Relaxed structures: In0.5Ga0.5P/In0.9375Ga0.0625P on GaAs(001)

Each layer is strained to the substrate's lattice, and an alloy is one quasirandom cell.

A superlattice of the two layers (Ga13In35P48), relaxed in r2SCAN:
96
Lattice="7.9917 0 0 0 7.9917 0 0 0 35.223" pbc="T T T"
Ga 4.004 4.007 0.615
Ga 7.975 4.011 0.616
Ga 4.008 7.976 0.64
In 7.974 7.982 0.668
P 1.996 3.996 1.889
P 2.114 0.005 2.018
P 5.985 4.073 1.96
P 5.872 7.902 2.088
Ga 5.948 5.947 3.426
In 2.044 2.044 3.481
In 5.955 2.033 3.474
In 2.032 5.953 3.474
P 7.867 5.988 4.798
P 0.001 1.992 4.937
P 4.113 5.883 4.924
P 4.002 2.11 5.063
Ga 4.042 4.04 6.402
In 7.954 4.034 6.394
In 7.945 7.943 6.398
In 4.035 7.953 6.4
P 2.108 4.107 7.752
P 5.889 4.002 7.872
P 1.995 7.879 7.873
P 5.989 0.005 7.993
In 2.036 2.035 9.22
Ga 5.954 2.041 9.241
Ga 2.04 5.953 9.213
Ga 5.962 5.962 9.226
P 0.004 5.881 10.465
P 7.885 2.119 10.578
P 4.003 5.988 10.588
P 4.103 2 10.7
Ga 7.952 4.041 11.936
In 7.959 7.959 11.911
Ga 4.03 4.032 11.958
Ga 4.041 7.952 11.956
P 1.991 4.004 13.19
P 2.094 0 13.265
P 5.995 4.113 13.321
P 5.911 7.88 13.396
In 2.019 2.023 14.751
In 5.978 2.019 14.766
In 2.014 5.976 14.763
Ga 5.977 5.978 14.794
P 4.087 5.971 16.214
P 7.9 5.993 16.177
P 0.008 1.998 16.257
P 3.992 2.017 16.297
In 4.008 4.016 17.806
In 7.979 4.014 17.757
In 4.008 7.971 17.763
In 7.979 7.973 17.755
P 5.996 0 19.303
P 1.985 4.003 19.3
P 6.008 3.995 19.318
P 1.995 7.982 19.286
In 1.995 1.993 20.839
In 5.997 1.993 20.836
In 1.994 5.997 20.832
In 5.999 5.997 20.83
P 3.999 5.993 22.349
P 4.009 1.997 22.377
P 7.979 1.995 22.383
P 7.989 5.995 22.356
In 4.02 4.012 23.897
In 7.967 4.012 23.899
In 4.021 7.974 23.896
In 7.967 7.974 23.9
P 1.998 0 25.38
P 1.998 3.994 25.384
P 5.994 4.094 25.483
P 5.995 7.891 25.479
In 1.995 1.994 26.901
In 5.997 1.994 26.901
In 1.995 5.996 26.9
Ga 5.995 5.996 26.902
P 4.094 6.004 28.315
P 7.892 5.996 28.327
P 0.001 1.995 28.425
P 3.995 1.985 28.412
In 4.012 4.019 29.873
In 7.974 4.019 29.909
In 4.013 7.966 29.915
In 7.975 7.967 29.917
P 2.016 4.008 31.403
P 5.974 3.998 31.431
P 1.999 7.98 31.439
P 5.993 7.989 31.467
In 2.019 2.014 32.963
In 5.973 2.014 32.968
In 2.018 5.978 32.962
In 5.972 5.977 32.97
P 7.982 2.089 34.477
P 0 5.906 34.459
P 3.993 5.998 34.534
P 4.006 1.99 34.552
